Relaxed structures from a DFT study of HF adsorbed on fluorinated anatase TiO2(101), with 5.2 terminal F and 5.2 bridging F per nm²

They can include metastable forms and reference structures, such as a clean host or a free molecule. Learned potentials proposed many of the starting structures, and made any amorphous part.

A slab (F25HO84Ti48), relaxed in r2SCAN+rVV10 with the first 42 atoms held:
158
Lattice="11.3252 0 0 0 10.2475 0 0 0 32" pbc="T T F"
F 3.767 3.546 5.002
F 7.538 3.544 5.002
F 11.314 3.545 5
F 1.879 8.669 5.002
F 5.65 8.667 5.001
F 9.429 8.669 5.001
F 3.764 1.224 6.089
F 7.542 1.224 6.09
F 11.317 1.224 6.089
F 1.877 6.347 6.089
F 5.652 6.347 6.089
F 9.429 6.348 6.089
Ti 3.766 3.128 6.697
Ti 7.542 3.128 6.697
Ti 11.317 3.127 6.695
Ti 1.878 8.25 6.697
Ti 5.652 8.25 6.696
Ti 9.428 8.251 6.696
O 1.878 3.411 6.979
O 5.653 3.412 6.982
O 9.428 3.411 6.98
O 3.765 8.535 6.982
O 7.541 8.535 6.98
O 11.316 8.536 6.98
O 3.765 4.921 7.495
O 7.541 4.921 7.494
O 11.316 4.92 7.494
O 1.878 10.044 7.495
O 5.653 10.044 7.493
O 9.428 10.045 7.494
Ti 3.766 0.142 7.724
Ti 7.541 0.141 7.724
Ti 11.317 0.142 7.724
Ti 1.879 5.265 7.725
Ti 5.654 5.265 7.725
Ti 9.43 5.266 7.725
O 3.767 1.957 8.402
O 7.542 1.957 8.403
O 11.316 1.958 8.403
O 1.879 7.081 8.402
O 5.655 7.081 8.403
O 9.43 7.081 8.403
O 1.878 4.925 9.568
O 5.653 4.925 9.568
O 9.429 4.925 9.567
O 3.766 10.049 9.567
O 7.54 10.049 9.567
O 11.316 10.049 9.567
Ti 3.767 1.675 10.264
Ti 7.541 1.676 10.264
Ti 11.316 1.677 10.264
Ti 1.879 6.8 10.266
Ti 5.654 6.799 10.265
Ti 9.429 6.8 10.265
O 1.879 2.019 10.468
O 5.654 2.019 10.469
O 9.429 2.019 10.469
O 3.766 7.142 10.468
O 7.541 7.142 10.469
O 11.317 7.143 10.469
O 3.766 3.509 11.026
O 7.541 3.509 11.025
O 11.317 3.509 11.024
O 1.879 8.632 11.025
O 5.654 8.632 11.024
O 9.429 8.633 11.025
Ti 1.879 3.855 11.22
Ti 5.654 3.855 11.224
Ti 9.429 3.854 11.221
Ti 3.767 8.978 11.223
Ti 7.541 8.979 11.221
Ti 11.316 8.979 11.22
O 3.767 0.588 11.907
O 7.54 0.589 11.907
O 11.317 0.589 11.907
O 1.88 5.712 11.909
O 5.652 5.713 11.908
O 9.429 5.712 11.906
O 1.877 3.553 13.095
O 5.654 3.557 13.096
O 9.431 3.554 13.093
O 3.766 8.678 13.095
O 7.541 8.679 13.093
O 11.317 8.679 13.095
Ti 3.768 0.284 13.774
Ti 7.54 0.287 13.774
Ti 11.317 0.288 13.774
Ti 1.88 5.41 13.777
Ti 5.653 5.408 13.776
Ti 9.428 5.411 13.774
O 1.879 0.634 13.976
O 5.654 0.631 13.98
O 9.429 0.636 13.974
O 3.766 5.757 13.98
O 7.54 5.758 13.976
O 11.317 5.757 13.979
O 3.766 2.122 14.529
O 7.54 2.121 14.541
O 11.319 2.121 14.544
O 1.879 7.244 14.541
O 5.653 7.246 14.539
O 9.429 7.245 14.537
Ti 1.882 2.46 14.743
Ti 9.428 2.46 14.746
Ti 7.54 7.583 14.748
Ti 11.317 7.583 14.745
Ti 5.652 2.457 14.755
Ti 3.767 7.583 14.754
O 1.884 4.341 15.431
O 5.652 4.347 15.435
O 9.424 4.348 15.425
O 3.762 9.47 15.432
O 7.545 9.47 15.427
O 11.316 9.472 15.429
O 1.902 2.182 16.612
O 5.636 2.188 16.608
O 9.43 2.194 16.607
O 3.77 7.314 16.614
O 7.539 7.315 16.608
O 11.315 7.317 16.608
Ti 1.88 4.044 17.268
Ti 5.656 4.021 17.264
Ti 9.427 4.039 17.257
Ti 3.773 9.156 17.264
Ti 7.535 9.161 17.259
Ti 11.309 9.157 17.259
O 3.77 4.348 17.542
O 7.542 4.375 17.502
O 11.312 4.381 17.49
O 1.878 9.499 17.511
O 5.652 9.493 17.504
O 9.428 9.49 17.512
O 7.54 0.758 18.02
O 11.313 0.756 18.025
O 1.883 5.877 18.024
O 5.651 5.876 18.039
O 9.428 5.884 18.034
O 3.771 0.75 18.061
Ti 1.865 1.045 18.288
Ti 9.415 1.039 18.322
Ti 3.772 6.153 18.342
Ti 7.538 6.162 18.327
Ti 11.312 6.16 18.321
Ti 5.644 1.031 18.368
F 1.787 2.949 18.892
F 5.739 2.918 18.911
F 9.43 2.944 18.903
F 3.764 8.065 18.91
F 7.535 8.066 18.905
F 11.322 8.064 18.907
F 5.718 0.507 20.025
F 9.426 0.619 20.016
F 1.87 0.666 20.026
F 7.545 5.739 20.02
F 11.324 5.731 20.013
F 3.757 5.757 20.037
F 3.76 2.428 20.797
H 3.071 1.827 20.957

A slab (F25HO84Ti48), relaxed in r2SCAN+rVV10 with the first 42 atoms held:
158
Lattice="11.3252 0 0 0 10.2475 0 0 0 32" pbc="T T F"
F 3.767 3.546 5.002
F 7.538 3.544 5.002
F 11.314 3.545 5
F 1.879 8.669 5.002
F 5.65 8.667 5.001
F 9.429 8.669 5.001
F 3.764 1.224 6.089
F 7.542 1.224 6.09
F 11.317 1.224 6.089
F 1.877 6.347 6.089
F 5.652 6.347 6.089
F 9.429 6.348 6.089
Ti 3.766 3.128 6.697
Ti 7.542 3.128 6.697
Ti 11.317 3.127 6.695
Ti 1.878 8.25 6.697
Ti 5.652 8.25 6.696
Ti 9.428 8.251 6.696
O 1.878 3.411 6.979
O 5.653 3.412 6.982
O 9.428 3.411 6.98
O 3.765 8.535 6.982
O 7.541 8.535 6.98
O 11.316 8.536 6.98
O 3.765 4.921 7.495
O 7.541 4.921 7.494
O 11.316 4.92 7.494
O 1.878 10.044 7.495
O 5.653 10.044 7.493
O 9.428 10.045 7.494
Ti 3.766 0.142 7.724
Ti 7.541 0.141 7.724
Ti 11.317 0.142 7.724
Ti 1.879 5.265 7.725
Ti 5.654 5.265 7.725
Ti 9.43 5.266 7.725
O 3.767 1.957 8.402
O 7.542 1.957 8.403
O 11.316 1.958 8.403
O 1.879 7.081 8.402
O 5.655 7.081 8.403
O 9.43 7.081 8.403
O 1.878 4.926 9.567
O 5.653 4.925 9.568
O 9.429 4.925 9.567
O 3.767 10.048 9.568
O 7.54 10.048 9.568
O 11.317 10.049 9.567
Ti 3.767 1.676 10.265
Ti 7.542 1.675 10.264
Ti 11.316 1.676 10.264
Ti 1.879 6.8 10.264
Ti 5.654 6.8 10.265
Ti 9.429 6.801 10.265
O 1.879 2.018 10.469
O 5.654 2.018 10.469
O 9.429 2.018 10.469
O 3.767 7.144 10.467
O 7.542 7.144 10.468
O 11.317 7.144 10.468
O 3.766 3.508 11.023
O 7.541 3.509 11.022
O 11.317 3.509 11.023
O 1.879 8.633 11.027
O 5.654 8.632 11.027
O 9.429 8.633 11.026
Ti 1.879 3.854 11.221
Ti 5.654 3.854 11.222
Ti 9.429 3.854 11.22
Ti 3.767 8.979 11.221
Ti 7.542 8.979 11.223
Ti 11.317 8.979 11.223
O 3.766 0.587 11.908
O 7.542 0.589 11.908
O 11.317 0.589 11.908
O 1.88 5.714 11.906
O 5.653 5.713 11.906
O 9.429 5.713 11.905
O 1.878 3.557 13.093
O 5.655 3.557 13.093
O 9.429 3.555 13.092
O 3.767 8.677 13.099
O 7.542 8.679 13.096
O 11.316 8.679 13.096
Ti 3.767 0.284 13.777
Ti 7.542 0.286 13.776
Ti 11.317 0.286 13.776
Ti 1.878 5.41 13.772
Ti 5.655 5.41 13.773
Ti 9.429 5.412 13.774
O 1.879 0.631 13.979
O 5.654 0.631 13.978
O 9.429 0.634 13.978
O 3.767 5.76 13.977
O 7.541 5.76 13.975
O 11.318 5.76 13.975
O 3.767 2.122 14.525
O 7.541 2.121 14.538
O 11.318 2.122 14.538
O 1.88 7.245 14.542
O 5.653 7.245 14.542
O 9.429 7.245 14.541
Ti 1.881 2.456 14.748
Ti 5.652 2.456 14.749
Ti 9.429 2.46 14.745
Ti 3.767 7.584 14.746
Ti 7.541 7.584 14.752
Ti 11.317 7.584 14.752
O 1.881 4.346 15.427
O 5.653 4.346 15.427
O 9.43 4.347 15.423
O 3.767 9.469 15.439
O 7.54 9.472 15.432
O 11.319 9.472 15.432
O 1.897 2.187 16.605
O 5.636 2.187 16.605
O 9.429 2.194 16.607
O 3.767 7.31 16.617
O 7.54 7.317 16.611
O 11.319 7.317 16.611
Ti 1.874 4.025 17.255
Ti 5.66 4.026 17.255
Ti 9.43 4.036 17.255
Ti 3.766 9.158 17.271
Ti 7.538 9.165 17.265
Ti 11.32 9.165 17.265
O 3.767 4.35 17.526
O 7.545 4.379 17.49
O 11.314 4.379 17.49
O 1.883 9.492 17.523
O 5.651 9.492 17.522
O 9.429 9.492 17.513
O 7.541 0.757 18.028
O 11.318 0.757 18.028
O 1.885 5.875 18.028
O 5.649 5.875 18.027
O 9.43 5.882 18.04
O 3.767 0.756 18.059
Ti 9.429 1.038 18.325
Ti 3.767 6.154 18.304
Ti 7.543 6.162 18.321
Ti 11.317 6.162 18.321
Ti 1.881 1.038 18.355
Ti 5.652 1.037 18.355
F 1.792 2.936 18.898
F 5.742 2.936 18.897
F 9.43 2.945 18.902
F 3.767 8.044 18.917
F 7.542 8.064 18.908
F 11.317 8.064 18.908
F 1.856 0.588 20.035
F 5.678 0.588 20.035
F 9.429 0.619 20.018
F 0.009 5.732 20.013
F 3.768 5.688 20.021
F 7.525 5.732 20.013
F 3.767 3.046 20.828
H 3.768 3.974 20.781
